Relaxed surfaces of Mg2TiNbNO5 (P1)

Miller indices refer to the conventional cell with roughly a = 5.5 Å, b = 5.5 Å, c = 5.5 Å, alpha = 55.4°, beta = 55.4°, gamma = 55.4°. A slab's termination, or an adsorbate's site, needn't be the most stable one. Unless it was free, the lattice is the bulk crystal's, which may come from another functional.

A (111) slab (6 Mg, 3 N, 3 Nb, 15 O and 3 Ti atoms), relaxed in r2SCAN with the first 10 atoms held:
30
Lattice="5.1129 0 0 2.5592 4.4903 0 0 0 28.2621" pbc="T T F"
Mg 5.133 2.926 12.083
O 1.568 0.021 13.005
O 4.259 1.255 12.958
O 1.884 2.966 12.999
Ti 2.648 1.439 13.82
Nb 2.66 4.303 14.484
O 3.421 0.011 15.224
N 3.297 2.746 15.238
O 1.039 1.286 15.295
Mg 5.191 2.859 16.179
Mg 7.632 4.475 8.104
O 1.844 0.004 8.326
O 4.124 1.621 8.332
O 1.61 2.813 8.268
Ti 5.155 2.998 9.153
Nb 2.616 1.389 9.705
O 5.938 1.575 10.521
N 5.845 4.357 10.525
O 3.519 2.889 10.572
Mg 2.594 4.448 11.518
Mg 2.611 1.326 16.761
O 4.448 1.341 17.715
O 6.727 2.896 17.701
O 4.294 4.17 17.676
Ti 2.694 4.328 18.62
Nb 5.252 2.706 19.14
O 3.477 2.905 19.87
N 0.74 1.168 19.966
O 6.161 4.144 19.981
Mg 2.67 1.255 20.309

A (112) slab (8 Mg, 4 N, 4 Nb, 20 O and 4 Ti atoms), relaxed in r2SCAN with the first 18 atoms held:
40
Lattice="5.1684 0 0 0.0022 7.494 0 0 0 25.7094" pbc="T T F"
O 0.898 0.629 10.918
O 4.443 4.222 10.877
Mg 0.021 6.253 11.239
Nb 5.158 2.469 11.338
Ti 2.664 0.956 11.701
Mg 2.626 4.721 11.701
O 1.734 2.91 12.024
O 3.305 6.747 11.963
N 4.121 1.908 12.755
O 0.979 5.579 12.954
O 1.806 0.759 13.659
O 3.432 4.66 13.7
Mg 2.552 2.79 14.021
Nb 2.524 6.5 14.12
Mg 5.157 1.258 14.483
Ti 0.03 4.987 14.483
O 0.668 3.284 14.745
O 4.268 6.941 14.806
O 1.064 4.999 7.456
O 1.984 0.281 8.162
O 3.474 4.012 8.186
Nb 2.463 5.906 8.49
Mg 2.526 2.276 8.643
Ti 0.003 4.44 8.82
Mg 0.192 0.592 9.023
O 0.639 2.641 9.109
O 4.349 6.346 9.083
N 1.58 5.415 9.995
O 3.614 1.522 10.17
N 1.488 5.969 15.549
O 3.549 2.081 15.707
O 4.414 4.834 16.478
O 0.812 1.17 16.563
Mg 4.983 6.898 16.681
Nb 5.123 3.007 16.967
Mg 2.612 5.239 17.149
Ti 2.698 1.507 17.268
O 3.186 7.234 17.533
O 1.649 3.55 17.611
N 3.992 2.427 18.27

A (121) slab (8 Mg, 4 N, 4 Nb, 20 O and 4 Ti atoms), relaxed in r2SCAN with the first 18 atoms held:
40
Lattice="5.1129 0 0 -0.0328 7.6855 0 0 0 25.5922" pbc="T T F"
N 0.667 3.319 10.822
O 4.188 7.088 10.848
Mg 5.095 1.259 11.176
Nb 0.03 5.013 11.176
Mg 2.561 2.835 11.636
Ti 2.577 6.707 11.643
O 1.846 0.732 11.926
O 3.35 4.719 11.883
O 0.968 5.684 12.718
O 4.089 1.952 12.874
O 1.667 2.958 13.59
N 3.226 6.875 13.564
Nb 2.622 0.883 13.918
Mg 2.541 4.815 13.919
Ti 0.056 2.577 14.386
Mg 0.007 6.391 14.378
O 0.829 0.589 14.625
O 4.405 4.288 14.668
O 4.028 2.57 7.487
O 1.631 3.677 8.101
N 3.122 7.416 8.08
Nb 2.706 1.464 8.407
Mg 2.611 5.373 8.569
Ti 0.082 3.15 8.784
O 0.807 1.205 9.01
Mg 4.982 7.067 8.964
O 4.452 4.962 9.171
O 3.521 2.025 10.039
O 1.511 6.125 10.151
O 3.571 1.525 15.487
O 1.519 5.567 15.57
N 0.615 2.712 16.393
Mg 0.11 0.593 16.506
O 4.2 6.487 16.465
Nb 5.076 4.461 16.751
Mg 2.502 2.3 16.959
Ti 2.394 6.165 17.07
O 1.921 0.201 17.364
O 3.363 4.088 17.418
O 1.079 5.211 18.075

A (211) slab (8 Mg, 4 N, 4 Nb, 20 O and 4 Ti atoms), relaxed in r2SCAN with the first 18 atoms held:
40
Lattice="5.1657 0 0 -0.0303 7.546 0 0 0 25.6829" pbc="T T F"
O 4.691 2.139 10.893
N 1.038 5.76 10.917
Mg 0.231 0.132 11.239
Ti 0.224 3.93 11.274
Nb 2.707 5.46 11.641
Mg 2.815 1.637 11.671
O 1.929 3.491 11.974
O 3.523 7.174 11.967
O 4.433 4.419 12.764
O 1.268 0.711 12.919
N 3.706 1.694 13.681
O 2.163 5.62 13.657
Mg 2.869 3.612 14.004
Ti 2.862 7.41 14.039
Nb 0.209 1.394 14.406
Mg 0.288 5.117 14.435
O 1.026 3.108 14.731
O 4.567 6.971 14.739
O 1.173 1.181 7.515
N 3.535 2.324 8.085
O 2.143 6.151 8.2
Ti 2.592 0.418 8.501
Mg 2.637 4.147 8.587
Nb 5.155 1.922 8.793
Mg 0.305 5.822 8.988
O 0.783 3.75 9.147
O 4.466 -0.001 9.193
O 1.814 0.9 10.078
O 3.755 4.78 10.181
O 1.923 0.314 15.562
O 3.894 4.3 15.625
O 4.89 1.482 16.464
Mg 0.255 6.997 16.614
N 1.221 5.147 16.654
Ti 0.476 3.345 16.899
Mg 3.049 1.113 17.017
Nb 3.049 4.85 17.198
O 2.083 2.791 17.526
O 3.619 6.639 17.526
O 4.419 3.783 18.179
